Relaxed structures: P-43n Ag3PO4(110) on Fd-3m ZnCr2O4(110)

1 cell of Ag3PO4(110) on 1 of ZnCr2O4(110), with [001] along [1-10]; the film is strained by −1.4% and −2.6% in the plane and +3.3% along its normal. The learned potential PET-MAD placed the film on the substrate, for up to three pairs of terminations. DFT then relaxed up to 6 Å on each side of the interface, with the rest of the substrate held and the rest of the film rigid, and the same atoms of each slab alone.

The interface (36 Ag, 28 Cr, 104 O, 12 P and 14 Zn atoms), relaxed in r2SCAN+rVV10:
194
Lattice="5.899 0 0 0 8.2434 0 0 0 60.48" pbc="T T F"
O 0.013 5.864 7.002
O 0.001 2.295 7.403
Cr 0.004 4.18 7.436
Zn 0.002 7.149 8.42
O 1.529 0.111 8.735
O 4.374 0.111 8.733
Cr 1.342 1.935 8.81
Cr 4.558 1.937 8.806
O 1.392 3.936 8.775
O 4.508 3.94 8.77
Zn 2.95 4.939 9.025
O 2.952 1.991 9.916
Cr 2.953 8.187 10
O 5.898 2.176 10.177
Cr 0 4.127 10.265
O 0 6.064 10.302
O 2.95 6.27 10.32
Zn 2.949 3.043 11.633
O 1.643 8.156 11.641
O 4.256 8.156 11.641
Zn 0 0.934 11.71
O 1.359 4.211 11.674
O 4.539 4.211 11.673
Cr 1.462 6.216 11.657
Cr 4.438 6.215 11.658
O 0 6.109 12.985
O 2.95 6.256 12.985
Cr 2.95 0 13.125
Cr 0 4.122 13.125
O 2.95 1.987 13.265
O 0 2.135 13.265
O 1.615 0.074 14.6
O 4.284 0.074 14.6
Cr 1.475 2.061 14.6
Cr 4.424 2.061 14.6
O 1.334 4.048 14.6
O 4.565 4.048 14.6
Zn 2.95 5.152 14.6
Zn 0 7.213 14.6
O 2.95 1.987 15.934
O 0 2.135 15.934
Cr 2.95 0 16.075
Cr 0 4.122 16.075
O 0 6.109 16.215
O 2.95 6.256 16.215
Zn 0 1.03 17.549
Zn 2.95 3.091 17.549
O 1.334 4.196 17.549
O 4.565 4.196 17.549
Cr 1.475 6.183 17.549
Cr 4.424 6.183 17.549
O 1.615 8.17 17.549
O 4.284 8.17 17.549
O 0 6.109 18.884
O 2.95 6.256 18.884
Cr 2.95 0 19.024
Cr 0 4.122 19.024
O 2.95 1.987 19.165
O 0 2.135 19.165
O 1.615 0.074 20.499
O 4.284 0.074 20.499
Cr 1.475 2.061 20.499
Cr 4.424 2.061 20.499
O 1.334 4.048 20.499
O 4.565 4.048 20.499
Zn 2.95 5.152 20.499
Zn 0 7.213 20.499
O 2.95 1.987 21.833
O 0 2.135 21.833
Cr 2.95 0 21.974
Cr 0 4.122 21.974
O 0 6.109 22.114
O 2.95 6.256 22.114
O 1.356 4.185 23.443
Cr 1.483 6.187 23.428
Cr 4.432 6.191 23.428
O 4.284 8.17 23.443
Zn 0.008 1.006 23.452
Zn 2.97 3.047 23.468
O 4.574 4.186 23.457
O 1.63 8.169 23.454
O 0.014 6.073 24.726
O 2.962 6.274 24.761
Cr 0.03 4.105 24.915
Cr 2.974 0.026 24.996
O 3.025 2.013 25.142
O 0.053 2.126 25.082
Zn 3.037 4.957 26.105
O 4.337 0.106 26.337
Zn 5.893 7.242 26.266
O 1.578 0.131 26.372
Cr 1.481 2.072 26.388
O 4.623 3.952 26.394
O 1.356 4.104 26.406
Cr 4.536 1.99 26.492
O 0.153 2.211 27.71
O 5.311 6.038 27.711
Cr 0.007 4.216 27.89
O 3.324 2.038 28.238
Ag 3.356 5.704 28.527
Ag 2.129 8.174 28.534
Ag 5.2 7.85 28.858
O 1.346 5.003 29.169
O 4.689 3.773 29.458
P 3.992 2.388 29.614
O 5.019 1.323 30.085
O 2.187 6.999 30.445
P 1.206 5.789 30.525
O 3.008 2.463 30.787
O 5.7 6.357 30.819
Ag 0.837 2.519 30.953
Ag 3.946 5.109 31.478
O 1.611 4.781 31.604
Ag 2.734 0.465 32.166
Ag 5.712 0.013 32.296
O 0.014 2.369 33.229
O 3.013 6.574 33.208
Ag 3.814 3.151 33.423
Ag 0.878 5.676 33.565
O 1.833 1.132 34.444
O 4.787 7.785 34.438
P 0.949 2.402 34.476
O 1.839 3.667 34.503
O 4.779 5.251 34.502
P 3.895 6.521 34.468
Ag 3.853 1.401 35.595
Ag 0.897 7.525 35.609
O 0.062 2.381 35.745
O 3.007 6.545 35.735
Ag 2.412 4.462 36.66
Ag 5.362 4.468 36.656
O 3.009 2.377 37.569
O 0.059 6.546 37.58
Ag 0.899 1.398 37.717
Ag 3.847 7.527 37.702
P 3.895 2.399 38.838
O 4.787 3.664 38.808
O 1.833 5.253 38.814
P 0.949 6.523 38.846
O 4.779 1.13 38.872
O 1.839 7.789 38.873
Ag 0.897 3.404 39.979
Ag 3.853 5.522 39.965
O 3.007 2.424 40.105
O 0.062 6.503 40.115
Ag 2.412 0.34 41.03
Ag 5.362 0.346 41.026
O 0.059 2.425 41.95
O 3.009 6.499 41.939
Ag 3.847 3.405 42.071
Ag 0.899 5.519 42.086
O 1.833 1.132 43.184
P 0.949 2.402 43.216
O 1.839 3.667 43.243
O 4.779 5.251 43.242
P 3.895 6.521 43.208
O 4.787 7.785 43.178
Ag 3.853 1.401 44.335
Ag 0.897 7.525 44.348
O 0.062 2.381 44.484
O 3.007 6.545 44.475
Ag 2.412 4.462 45.399
Ag 5.362 4.468 45.396
O 3.009 2.377 46.309
O 0.059 6.546 46.319
Ag 3.847 7.527 46.441
Ag 0.899 1.398 46.456
O 4.787 3.664 47.548
O 4.779 1.13 47.612
P 3.895 2.399 47.577
O 1.833 5.253 47.554
P 0.949 6.523 47.586
O 1.839 7.789 47.613
Ag 0.865 3.249 48.664
Ag 3.774 5.638 48.711
O 0.027 6.5 48.845
O 3.024 2.432 48.869
Ag 5.781 0.183 49.881
Ag 2.876 0.413 49.866
Ag 4.141 3.636 50.645
Ag 0.837 5.374 50.592
O 0.163 2.141 50.712
O 3.012 6.624 50.744
O 1.918 3.717 51.598
P 1.078 2.469 51.944
O 2.047 1.294 52.196
O 4.588 5.255 52.185
P 3.694 6.514 52.161
O 4.58 7.773 52.349
Ag 0.805 7.596 52.639
Ag 4.081 1.856 52.828
O 0.171 2.734 53.164
O 2.596 6.446 53.24
Ag 0.713 5.007 53.451

The strained slab of P-43n Ag3PO4(110) alone (36 Ag, 48 O and 12 P atoms), relaxed in r2SCAN+rVV10:
96
Lattice="5.899 0 0 0 8.2434 0 0 0 38.4" pbc="T T F"
Ag 3.735 5.002 6.744
O 5.615 6.442 6.989
O 3.179 2.722 7.06
Ag 1.179 1.827 7.385
Ag 3.816 7.588 7.605
O 1.692 7.763 7.869
O 5.042 1.296 8.065
O 1.704 5.248 8.062
P 0.807 6.506 8.075
P 4.061 2.465 8.297
O 4.878 3.724 8.653
O 3.131 2.133 9.517
O 0.121 6.624 9.488
Ag 1.207 3.623 9.568
Ag 3.81 5.418 9.604
Ag 2.874 0.188 10.362
Ag 5.857 0.411 10.368
O 0.12 2.438 11.363
O 3.017 6.504 11.388
Ag 3.863 3.285 11.545
Ag 0.866 5.625 11.512
O 1.88 1.138 12.621
P 3.942 6.528 12.644
O 4.834 7.792 12.615
P 0.996 2.408 12.652
O 1.886 3.674 12.679
O 4.826 5.258 12.678
Ag 3.9 1.407 13.771
Ag 0.944 7.532 13.785
O 0.11 2.388 13.921
O 3.054 6.552 13.912
Ag 2.459 4.468 14.836
Ag 5.409 4.475 14.832
O 3.056 2.384 15.745
O 0.106 6.553 15.756
Ag 0.946 1.404 15.893
Ag 3.894 7.534 15.878
O 4.826 1.136 17.048
P 3.942 2.406 17.014
O 4.834 3.671 16.984
O 1.88 5.26 16.991
P 0.996 6.53 17.022
O 1.886 7.795 17.049
Ag 3.9 5.529 18.141
Ag 0.944 3.41 18.155
O 3.054 2.43 18.281
O 0.11 6.509 18.291
Ag 2.459 0.346 19.206
Ag 5.409 0.353 19.202
O 0.106 2.431 20.126
O 3.056 6.505 20.115
Ag 3.894 3.412 20.248
Ag 0.946 5.526 20.262
O 1.88 1.138 21.36
P 0.996 2.408 21.392
O 1.886 3.674 21.419
O 4.826 5.258 21.418
P 3.942 6.528 21.384
O 4.834 7.792 21.354
Ag 3.9 1.407 22.511
Ag 0.944 7.532 22.525
O 0.11 2.388 22.66
O 3.054 6.552 22.651
Ag 2.459 4.468 23.576
Ag 5.409 4.475 23.572
O 3.056 2.384 24.485
O 0.106 6.553 24.495
Ag 0.946 1.404 24.632
Ag 3.894 7.534 24.617
O 4.834 3.671 25.724
O 1.88 5.26 25.73
O 4.826 1.136 25.788
P 3.942 2.406 25.753
P 0.996 6.53 25.762
O 1.886 7.795 25.789
Ag 0.912 3.256 26.84
Ag 3.821 5.645 26.887
O 3.071 2.438 27.045
O 0.074 6.506 27.021
Ag 2.924 0.42 28.042
Ag 5.828 0.19 28.057
Ag 4.188 3.642 28.821
Ag 0.884 5.38 28.769
O 0.21 2.148 28.888
O 3.059 6.631 28.92
O 1.965 3.723 29.774
P 1.125 2.476 30.12
P 3.741 6.521 30.337
O 2.095 1.3 30.372
O 4.635 5.262 30.362
O 4.628 7.779 30.525
Ag 0.852 7.602 30.815
Ag 4.128 1.863 31.004
O 0.218 2.741 31.34
O 2.643 6.453 31.416
Ag 0.76 5.014 31.628
